Relaxed crystal structures

MnSn2 (I4/mcm), relaxed in PBE:
{"group": "I4/mcm", "cell": {"a": 6.674, "c": 5.423}, "sites": [["Mn", "4a", 0, 0, 0.25], ["Sn", "8h", 0.1634, 0.6634, 0]]}

CrSb2 (I4/mcm), relaxed in PBE:
{"group": "I4/mcm", "cell": {"a": 6.534, "c": 5.764}, "sites": [["Cr", "4a", 0, 0, 0.25], ["Sb", "8h", 0.1593, 0.6593, 0]]}

Fe2Be (I4/mcm), relaxed in PBE:
{"group": "I4/mcm", "cell": {"a": 5.251, "c": 4.336}, "sites": [["Be", "4a", 0, 0, 0.25], ["Fe", "8h", 0.1591, 0.6591, 0]]}

Co2Be (I4/mcm), relaxed in PBE:
{"group": "I4/mcm", "cell": {"a": 5.197, "c": 4.236}, "sites": [["Be", "4a", 0, 0, 0.25], ["Co", "8h", 0.1568, 0.6568, 0]]}

Fe2Ga (I4/mcm), relaxed in PBE:
{"group": "I4/mcm", "cell": {"a": 5.645, "c": 4.936}, "sites": [["Ga", "4a", 0, 0, 0.25], ["Fe", "8h", 0.1456, 0.6456, 0]]}

Fe2Co (I4/mcm), relaxed in PBE:
{"group": "I4/mcm", "cell": {"a": 5.613, "c": 4.652}, "sites": [["Co", "4a", 0, 0, 0.25], ["Fe", "8h", 0.1562, 0.6562, 0]]}

MnBi2 (I4/mcm), relaxed in PBE:
{"group": "I4/mcm", "cell": {"a": 7.135, "c": 5.768}, "sites": [["Mn", "4a", 0, 0, 0.25], ["Bi", "8h", 0.1626, 0.6626, 0]]}

MnSb2 (I4/mcm), relaxed in PBE:
{"group": "I4/mcm", "cell": {"a": 6.554, "c": 5.907}, "sites": [["Mn", "4a", 0, 0, 0.25], ["Sb", "8h", 0.1617, 0.6617, 0]]}
